Relaxed structures: Pm-3m NiAl(110) on P63/mmc Hf(10-11)

8 cells of NiAl(110) on 5 of Hf(10-11), with [1-1-1] along [4-51-3]; the film is strained by +0.2% and −1.5% in the plane and +0.2% along its normal. The learned potential PET-MAD placed the film on the substrate, for up to three pairs of terminations. DFT then relaxed up to 6 Å on each side of the interface, with the rest of the substrate held and the rest of the film rigid, and the same atoms of each slab alone.

The strained slab of Pm-3m NiAl(110) alone (48 Al and 48 Ni atoms), relaxed in r2SCAN+rVV10:
96
Lattice="-7.9568 -5.7287 0 7.9568 -5.7287 0 0 0 24" pbc="T T F"
Al -2.745 -9.267 6.852
Al 1.234 -9.267 6.852
Al -6.723 -6.403 6.852
Al -2.745 -6.403 6.852
Al 1.234 -6.403 6.852
Al 5.212 -6.403 6.852
Al -2.745 -3.539 6.852
Al 1.234 -3.539 6.852
Ni -0.756 -10.7 7.059
Ni -4.734 -7.835 7.059
Ni -0.756 -7.835 7.059
Ni 3.223 -7.835 7.059
Ni -4.734 -4.971 7.059
Ni -0.756 -4.971 7.059
Ni 3.223 -4.971 7.059
Ni -0.756 -2.107 7.059
Al -0.755 -9.267 8.973
Ni -2.745 -7.835 8.977
Ni 1.234 -7.835 8.977
Al -4.734 -6.403 8.973
Al -0.755 -6.403 8.973
Al 3.223 -6.403 8.973
Ni -6.723 -4.971 8.977
Ni -2.745 -4.971 8.977
Ni 1.234 -4.971 8.977
Ni 5.212 -4.971 8.977
Al -4.734 -3.539 8.973
Al -0.756 -3.539 8.973
Al 3.223 -3.539 8.973
Ni -2.745 -2.107 8.977
Ni 1.234 -2.107 8.977
Al -0.755 -0.674 8.973
Ni -0.755 -10.7 10.975
Al -2.744 -9.267 10.993
Al 1.234 -9.267 10.993
Ni -4.734 -7.835 10.975
Ni -0.755 -7.835 10.975
Ni 3.223 -7.835 10.975
Al -6.723 -6.403 10.993
Al -2.744 -6.403 10.993
Al 1.234 -6.403 10.993
Al 5.212 -6.403 10.993
Ni -4.734 -4.971 10.975
Ni -0.755 -4.971 10.975
Ni 3.223 -4.971 10.975
Al -2.744 -3.539 10.993
Al 1.234 -3.539 10.993
Ni -0.755 -2.107 10.975
Al -0.755 -9.267 13.003
Ni -2.744 -7.836 13.011
Ni 1.234 -7.836 13.011
Al -4.734 -6.403 13.003
Al -0.755 -6.403 13.003
Al 3.223 -6.403 13.003
Ni -6.723 -4.971 13.011
Ni -2.744 -4.971 13.011
Ni 1.234 -4.971 13.011
Ni 5.213 -4.971 13.011
Al -4.734 -3.538 13.003
Al -0.755 -3.538 13.003
Al 3.223 -3.538 13.003
Ni -2.744 -2.107 13.011
Ni 1.234 -2.107 13.011
Al -0.755 -0.674 13.003
Ni -0.755 -10.7 14.981
Al -2.745 -9.267 15.034
Al 1.234 -9.267 15.034
Ni -4.734 -7.836 14.981
Ni -0.755 -7.836 14.981
Ni 3.223 -7.836 14.981
Al -6.723 -6.403 15.034
Al -2.745 -6.403 15.034
Al 1.234 -6.403 15.034
Al 5.212 -6.403 15.034
Ni -4.734 -4.971 14.981
Ni -0.755 -4.971 14.981
Ni 3.223 -4.971 14.981
Al -2.745 -3.538 15.034
Al 1.234 -3.538 15.034
Ni -0.755 -2.107 14.981
Ni -2.746 -7.835 16.956
Ni 1.233 -7.835 16.956
Ni -6.724 -4.971 16.956
Ni -2.746 -4.971 16.956
Ni 1.233 -4.971 16.956
Ni 5.211 -4.97 16.956
Ni -2.746 -2.106 16.956
Ni 1.233 -2.106 16.956
Al -0.756 -9.266 17.11
Al -4.734 -6.402 17.11
Al -0.756 -6.402 17.11
Al 3.223 -6.402 17.11
Al -4.734 -3.538 17.11
Al -0.756 -3.538 17.11
Al 3.223 -3.538 17.11
Al -0.756 -0.673 17.11
